Relaxed crystal structures

BaLaCo4P4 (P4/mmm), relaxed in r2SCAN:
{"group": "P4/mmm", "cell": {"a": 3.805, "c": 11.699}, "sites": [["Ba", "1a", 0, 0, 0], ["La", "1d", 0.5, 0.5, 0.5], ["Co", "4i", 0, 0.5, 0.2638], ["P", "2g", 0, 0, 0.3576], ["P", "2h", 0.5, 0.5, 0.1693]]}

La2Co7 (R-3m), relaxed in r2SCAN:
{"group": "R-3m", "cell": {"a": 5.161, "c": 36.141}, "sites": [["La", "6c", 0, 0, 0.0511], ["La", "6c", 0, 0, 0.1503], ["Co", "3b", 0, 0, 0.5], ["Co", "6c", 0, 0, 0.2751], ["Co", "6c", 0, 0, 0.3831], ["Co", "9e", 0.5, 0, 0], ["Co", "18h", 0.4901, 0.5099, 0.1063]]}

LaCo3 (R-3m), relaxed in r2SCAN:
{"group": "R-3m", "cell": {"a": 4.073, "c": 15.128}, "sites": [["La", "3a", 0, 0, 0], ["Co", "3b", 0, 0, 0.5], ["Co", "6c", 0, 0, 0.1865]]}

Co6P (P4/mmm), relaxed in r2SCAN:
{"group": "P4/mmm", "cell": {"a": 3.67, "c": 5.783}, "sites": [["P", "1a", 0, 0, 0], ["Co", "4i", 0, 0.5, 0.225], ["Co", "1b", 0, 0, 0.5], ["Co", "1d", 0.5, 0.5, 0.5]]}

La2Co17 (R-3m), relaxed in r2SCAN:
{"group": "R-3m", "cell": {"a": 8.411, "c": 12.25}, "sites": [["La", "6c", 0, 0, 0.3427], ["Co", "6c", 0, 0, 0.0934], ["Co", "9d", 0.5, 0, 0.5], ["Co", "18f", 0.2825, 0, 0], ["Co", "18h", 0.5033, 0.4967, 0.1607]]}

La2Co3 (P-3m1), relaxed in r2SCAN:
{"group": "P-3m1", "cell": {"a": 4.076, "c": 8.146}, "sites": [["La", "2d", "1/3", "2/3", 0.2011], ["Co", "1b", 0, 0, 0.5], ["Co", "2d", "1/3", "2/3", 0.5358]]}

La2Co3 (P-3m1), relaxed in PBE:
{"group": "P-3m1", "cell": {"a": 4.097, "c": 8.048}, "sites": [["La", "2d", "1/3", "2/3", 0.2148], ["Co", "1b", 0, 0, 0.5], ["Co", "2d", "1/3", "2/3", 0.54]]}

LaCo (P63/mmc), relaxed in r2SCAN:
{"group": "P6_3/mmc", "cell": {"a": 4.834, "c": 4.625}, "sites": [["Co", "2a", 0, 0, 0], ["La", "2c", "1/3", "2/3", 0.25]]}

La2Co17 (R-3m), relaxed in PBE:
{"group": "R-3m", "cell": {"a": 8.424, "c": 12.231}, "sites": [["La", "6c", 0, 0, 0.3454], ["Co", "6c", 0, 0, 0.0956], ["Co", "9d", 0.5, 0, 0.5], ["Co", "18f", 0.2829, 0, 0], ["Co", "18h", 0.5038, 0.4962, 0.1545]]}
